Relaxed surfaces of WMoSe3S (P-3m1)

Miller indices refer to the conventional cell with roughly a = 3.2 Å, c = 24.8 Å. A slab's termination, or an adsorbate's site, needn't be the most stable one. Unless it was free, the lattice is the bulk crystal's, which may come from another functional.

A (0001) slab (2 Mo, 2 S, 6 Se and 2 W atoms), relaxed in r2SCAN+rVV10:
12
Lattice="3.2035 0 0 -1.6018 2.7743 0 0 0 36.5414" pbc="T T F"
Se 1.602 0.925 6.832
W 0 1.85 8.532
Se 1.602 0.925 10.233
Se 0 1.85 13.493
Mo 1.602 0.925 15.196
S 0 1.85 16.73
S 1.602 0.925 19.811
Mo 0 1.85 21.345
Se 1.602 0.925 23.048
Se 0 1.85 26.308
W 1.602 0.925 28.01
Se 0 1.85 29.71

A (0001) slab (2 Mo, 2 S, 6 Se and 2 W atoms), relaxed in r2SCAN+rVV10:
12
Lattice="3.2035 0 0 -1.6018 2.7743 0 0 0 36.6344" pbc="T T F"
S 1.602 0.925 6.768
Mo 0 1.85 8.302
Se 1.602 0.925 10.006
Se 0 1.85 13.28
W 1.602 0.925 14.981
Se 0 1.85 16.683
Se 1.602 0.925 19.952
W 0 1.85 21.653
Se 1.602 0.925 23.355
Se 0 1.85 26.629
Mo 1.602 0.925 28.332
S 0 1.85 29.866

A (0001) slab (4 Mo, 4 S, 12 Se and 4 W atoms), relaxed in r2SCAN+rVV10 with the first 12 atoms held:
24
Lattice="3.2035 0 0 -1.6018 2.7743 0 0 0 61.3631" pbc="T T F"
Se 1.602 0.925 19.781
W 0 1.85 21.461
Se 1.602 0.925 23.141
Se 0 1.85 26.081
Mo 1.602 0.925 27.756
S 0 1.85 29.264
S 1.602 0.925 32.099
Mo 0 1.85 33.607
Se 1.602 0.925 35.282
Se 0 1.85 38.222
W 1.602 0.925 39.902
Se 0 1.85 41.582
S 1.602 0.925 6.6
Mo 0 1.85 8.134
Se 1.602 0.925 9.837
Se 0 1.85 13.113
W 1.602 0.925 14.814
Se 0 1.85 16.516
Se 1.602 0.925 44.847
W 0 1.85 46.549
Se 1.602 0.925 48.25
Se 0 1.85 51.526
Mo 1.602 0.925 53.229
S 0 1.85 54.763
